Relaxed structures: AgIn2AsS2

Hydrostatic pressure was applied to AgIn2AsS2. The atoms and the lattice relaxed at each pressure.

AgIn2AsS2 (I-4m2), relaxed in HSE06 (our DFT code):
{"group": "I-4m2", "cell": {"a": 4.171, "c": 17.973}, "sites": [["Ag", "2a", 0, 0, 0], ["As", "2c", 0, 0.5, 0.25], ["In", "4e", 0, 0, 0.3369], ["S", "4f", 0, 0.5, 0.5847]]}

AgIn2AsS2 (I-4m2), relaxed in SOGGA11 (VASP):
{"group": "I-4m2", "cell": {"a": 4.235, "c": 18.796}, "sites": [["Ag", "2a", 0, 0, 0], ["As", "2c", 0, 0.5, 0.25], ["In", "4e", 0, 0, 0.334], ["S", "4f", 0, 0.5, 0.5883]]}

AgIn2AsS2 (I-4m2), relaxed in r2SCAN+rVV10 (our DFT code):
{"group": "I-4m2", "cell": {"a": 4.155, "c": 17.742}, "sites": [["Ag", "2a", 0, 0, 0], ["As", "2c", 0, 0.5, 0.25], ["In", "4e", 0, 0, 0.3378], ["S", "4f", 0, 0.5, 0.5826]]}

AgIn2AsS2 (I-4m2), relaxed in PBEsol+D3 (SIESTA):
{"group": "I-4m2", "cell": {"a": 4.162, "c": 17.376}, "sites": [["Ag", "2a", 0, 0, 0], ["As", "2c", 0, 0.5, 0.25], ["In", "4e", 0, 0, 0.3397], ["S", "4f", 0, 0.5, 0.579]]}

AgIn2AsS2 (I-4m2), at 1 GPa, relaxed in HSE06 (our DFT code):
{"group": "I-4m2", "cell": {"a": 4.15, "c": 17.846}, "sites": [["Ag", "2a", 0, 0, 0], ["As", "2c", 0, 0.5, 0.25], ["In", "4e", 0, 0, 0.3372], ["S", "4f", 0, 0.5, 0.5842]]}

AgIn2AsS2 (I-4m2), at 1 GPa, relaxed in PBEsol (VASP):
{"group": "I-4m2", "cell": {"a": 4.138, "c": 17.45}, "sites": [["Ag", "2a", 0, 0, 0], ["As", "2c", 0, 0.5, 0.25], ["In", "4e", 0, 0, 0.3391], ["S", "4f", 0, 0.5, 0.5798]]}

AgIn2AsS2 (I-4m2), at 1 GPa, relaxed in LDA (our DFT code):
{"group": "I-4m2", "cell": {"a": 4.099, "c": 17.224}, "sites": [["Ag", "2a", 0, 0, 0], ["As", "2c", 0, 0.5, 0.25], ["In", "4e", 0, 0, 0.3393], ["S", "4f", 0, 0.5, 0.579]]}

AgIn2AsS2 (I-4m2), at 1 GPa, relaxed in r2SCAN+rVV10 (our DFT code):
{"group": "I-4m2", "cell": {"a": 4.136, "c": 17.628}, "sites": [["Ag", "2a", 0, 0, 0], ["As", "2c", 0, 0.5, 0.25], ["In", "4e", 0, 0, 0.338], ["S", "4f", 0, 0.5, 0.5822]]}

AgIn2AsS2 (I-4m2), at 1 GPa, relaxed in PBEsol+D3 (SIESTA):
{"group": "I-4m2", "cell": {"a": 4.143, "c": 17.272}, "sites": [["Ag", "2a", 0, 0, 0], ["As", "2c", 0, 0.5, 0.25], ["In", "4e", 0, 0, 0.3398], ["S", "4f", 0, 0.5, 0.5788]]}

AgIn2AsS2 (I-4m2), at 2 GPa, relaxed in HSE06 (our DFT code):
{"group": "I-4m2", "cell": {"a": 4.13, "c": 17.729}, "sites": [["Ag", "2a", 0, 0, 0], ["As", "2c", 0, 0.5, 0.25], ["In", "4e", 0, 0, 0.3374], ["S", "4f", 0, 0.5, 0.5837]]}

AgIn2AsS2 (I-4m2), at 2 GPa, relaxed in PBEsol (VASP):
{"group": "I-4m2", "cell": {"a": 4.12, "c": 17.344}, "sites": [["Ag", "2a", 0, 0, 0], ["As", "2c", 0, 0.5, 0.25], ["In", "4e", 0, 0, 0.3392], ["S", "4f", 0, 0.5, 0.5795]]}

AgIn2AsS2 (I-4m2), at 2 GPa, relaxed in r2SCAN (our DFT code):
{"group": "I-4m2", "cell": {"a": 4.133, "c": 17.633}, "sites": [["Ag", "2a", 0, 0, 0], ["As", "2c", 0, 0.5, 0.25], ["In", "4e", 0, 0, 0.3379], ["S", "4f", 0, 0.5, 0.5824]]}

AgIn2AsS2 (I-4m2), at 2 GPa, relaxed in LDA (our DFT code):
{"group": "I-4m2", "cell": {"a": 4.082, "c": 17.131}, "sites": [["Ag", "2a", 0, 0, 0], ["As", "2c", 0, 0.5, 0.25], ["In", "4e", 0, 0, 0.3394], ["S", "4f", 0, 0.5, 0.5788]]}

AgIn2AsS2 (I-4m2), at 2 GPa, relaxed in SOGGA11 (VASP):
{"group": "I-4m2", "cell": {"a": 4.173, "c": 18.5}, "sites": [["Ag", "2a", 0, 0, 0], ["As", "2c", 0, 0.5, 0.25], ["In", "4e", 0, 0, 0.335], ["S", "4f", 0, 0.5, 0.5865]]}

AgIn2AsS2 (I-4m2), at 2 GPa, relaxed in r2SCAN+rVV10 (our DFT code):
{"group": "I-4m2", "cell": {"a": 4.118, "c": 17.521}, "sites": [["Ag", "2a", 0, 0, 0], ["As", "2c", 0, 0.5, 0.25], ["In", "4e", 0, 0, 0.3382], ["S", "4f", 0, 0.5, 0.5818]]}

AgIn2AsS2 (I-4m2), at 2 GPa, relaxed in PBEsol+D3 (SIESTA):
{"group": "I-4m2", "cell": {"a": 4.126, "c": 17.169}, "sites": [["Ag", "2a", 0, 0, 0], ["As", "2c", 0, 0.5, 0.25], ["In", "4e", 0, 0, 0.3399], ["S", "4f", 0, 0.5, 0.5786]]}

AgIn2AsS2 (I-4m2), at 4 GPa, relaxed in HSE06 (our DFT code):
{"group": "I-4m2", "cell": {"a": 4.096, "c": 17.523}, "sites": [["Ag", "2a", 0, 0, 0], ["As", "2c", 0, 0.5, 0.25], ["In", "4e", 0, 0, 0.3378], ["S", "4f", 0, 0.5, 0.5829]]}

AgIn2AsS2 (I-4m2), at 4 GPa, relaxed in PBEsol (VASP):
{"group": "I-4m2", "cell": {"a": 4.088, "c": 17.15}, "sites": [["Ag", "2a", 0, 0, 0], ["As", "2c", 0, 0.5, 0.25], ["In", "4e", 0, 0, 0.3395], ["S", "4f", 0, 0.5, 0.5791]]}

AgIn2AsS2 (I-4m2), at 4 GPa, relaxed in r2SCAN (our DFT code):
{"group": "I-4m2", "cell": {"a": 4.099, "c": 17.431}, "sites": [["Ag", "2a", 0, 0, 0], ["As", "2c", 0, 0.5, 0.25], ["In", "4e", 0, 0, 0.3382], ["S", "4f", 0, 0.5, 0.5817]]}

AgIn2AsS2 (I-4m2), at 4 GPa, relaxed in LDA (our DFT code):
{"group": "I-4m2", "cell": {"a": 4.052, "c": 16.957}, "sites": [["Ag", "2a", 0, 0, 0], ["As", "2c", 0, 0.5, 0.25], ["In", "4e", 0, 0, 0.3396], ["S", "4f", 0, 0.5, 0.5785]]}

AgIn2AsS2 (I-4m2), at 4 GPa, relaxed in SOGGA11 (VASP):
{"group": "I-4m2", "cell": {"a": 4.093, "c": 18.296}, "sites": [["Ag", "2a", 0, 0, 0], ["As", "2c", 0, 0.5, 0.25], ["In", "4e", 0, 0, 0.336], ["S", "4f", 0, 0.5, 0.5848]]}

AgIn2AsS2 (I-4m2), at 4 GPa, relaxed in r2SCAN+rVV10 (our DFT code):
{"group": "I-4m2", "cell": {"a": 4.087, "c": 17.326}, "sites": [["Ag", "2a", 0, 0, 0], ["As", "2c", 0, 0.5, 0.25], ["In", "4e", 0, 0, 0.3385], ["S", "4f", 0, 0.5, 0.5813]]}

AgIn2AsS2 (I-4m2), at 4 GPa, relaxed in PBEsol+D3 (SIESTA):
{"group": "I-4m2", "cell": {"a": 4.096, "c": 16.982}, "sites": [["Ag", "2a", 0, 0, 0], ["As", "2c", 0, 0.5, 0.25], ["In", "4e", 0, 0, 0.34], ["S", "4f", 0, 0.5, 0.5782]]}
